Relaxed surfaces of NiIn2 (Cmcm)

Miller indices refer to the conventional cell with roughly a = 6.1 Å, b = 8.7 Å, c = 4.3 Å. A slab's termination, or an adsorbate's site, needn't be the most stable one. Unless it was free, the lattice is the bulk crystal's, which may come from another functional.

A (110) slab (8 In and 4 Ni atoms), relaxed in RPBE:
12
Lattice="4.5138 0 0 0 5.3812 0 0 0 23.4511" pbc="T T F"
In 1.128 3.46 7.156
In 3.385 0.359 8.361
Ni 3.385 3.065 8.551
Ni 1.128 4.557 9.767
In 1.128 1.857 9.875
In 3.385 3.761 11.089
In 1.128 0.009 12.362
In 3.385 1.912 13.576
Ni 3.385 4.594 13.684
Ni 1.128 0.704 14.9
In 1.128 3.41 15.09
In 3.385 0.309 16.295

A (110) slab with H added as an adsorbate (1 H, 16 In and 8 Ni atoms), relaxed in RPBE with the first 14 atoms held:
25
Lattice="4.5138 5.3812 0 -4.5138 5.3812 0 0 0 23.4511" pbc="T T F"
In 1.128 3.46 5.906
In 1.128 8.841 5.906
In -1.128 5.74 7.111
In 3.385 5.74 7.111
Ni -1.128 3.065 7.301
Ni -1.128 8.446 7.301
Ni -3.385 4.557 8.517
Ni 1.128 4.557 8.517
In 1.128 1.857 8.625
In 1.128 7.238 8.625
In -1.128 3.761 9.839
In -1.128 9.142 9.839
In -3.385 5.39 11.112
In 1.128 5.39 11.112
In -1.178 1.855 12.36
Ni -1.135 4.543 12.437
Ni 3.392 4.543 12.437
In -1.079 7.236 12.36
In 1.128 3.404 13.642
Ni -3.385 6.054 13.719
Ni 1.128 6.073 13.668
In 1.128 8.759 13.883
H 1.128 1.569 14.975
In -1.075 5.478 15.112
In 3.332 5.478 15.112

A (110) slab with H added as an adsorbate (1 H, 16 In and 8 Ni atoms), relaxed in RPBE with the first 14 atoms held:
25
Lattice="4.5138 5.3812 0 -4.5138 5.3812 0 0 0 23.4511" pbc="T T F"
In 1.128 3.46 5.906
In 1.128 8.841 5.906
In -1.128 5.74 7.111
In 3.385 5.74 7.111
Ni -1.128 3.065 7.301
Ni -1.128 8.446 7.301
Ni -3.385 4.557 8.517
Ni 1.128 4.557 8.517
In 1.128 1.857 8.625
In 1.128 7.238 8.625
In -1.128 3.761 9.839
In -1.128 9.142 9.839
In -3.385 5.39 11.112
In 1.128 5.39 11.112
In -1.128 7.306 12.333
In -1.128 1.927 12.406
Ni -1.128 4.608 12.411
Ni 3.385 4.621 12.568
Ni -3.387 6.105 13.624
Ni 1.13 6.105 13.624
In 1.131 3.43 13.861
In 1.125 8.811 13.861
In -1.128 5.684 15.013
In 3.385 5.62 15.068
H 3.385 5.594 16.82

A (110) slab with CO added as an adsorbate (1 C, 16 In, 8 Ni and 1 O atoms), relaxed in RPBE with the first 14 atoms held:
26
Lattice="4.5138 5.3812 0 -4.5138 5.3812 0 0 0 23.4511" pbc="T T F"
In 1.128 3.46 5.906
In 1.128 8.841 5.906
In -1.128 5.74 7.111
In 3.385 5.74 7.111
Ni -1.128 3.065 7.301
Ni -1.128 8.446 7.301
Ni -3.385 4.557 8.517
Ni 1.128 4.557 8.517
In 1.128 1.857 8.625
In 1.128 7.238 8.625
In -1.128 3.761 9.839
In -1.128 9.142 9.839
In -3.385 5.39 11.112
In 1.128 5.39 11.112
In -1.195 1.797 12.428
Ni -1.172 4.505 12.445
Ni 3.429 4.505 12.445
In -1.061 7.179 12.427
In 1.129 3.363 13.418
Ni 1.129 6.053 13.635
Ni -3.385 6.027 13.892
In 1.128 8.725 13.899
In -0.872 5.245 15.201
In 3.129 5.246 15.202
C -3.385 6.686 15.535
O 1.129 1.817 16.592

A (110) slab (16 In and 8 Ni atoms), relaxed in RPBE with the first 14 atoms held:
24
Lattice="4.5138 5.3812 0 -4.5138 5.3812 0 0 0 23.4511" pbc="T T F"
In 1.128 3.46 5.906
In 1.128 8.841 5.906
In -1.128 5.74 7.111
In 3.385 5.74 7.111
Ni -1.128 3.065 7.301
Ni -1.128 8.446 7.301
Ni -3.385 4.557 8.517
Ni 1.128 4.557 8.517
In 1.128 1.857 8.625
In 1.128 7.238 8.625
In -1.128 3.761 9.839
In -1.128 9.142 9.839
In -3.385 5.39 11.112
In 1.128 5.39 11.112
In -1.129 1.914 12.349
In -1.128 7.295 12.349
Ni -1.128 4.597 12.423
Ni 3.385 4.597 12.423
Ni -3.385 6.084 13.654
Ni 1.128 6.084 13.653
In 1.128 3.413 13.844
In 1.128 8.794 13.844
In -1.128 5.659 15.05
In 3.385 5.659 15.05
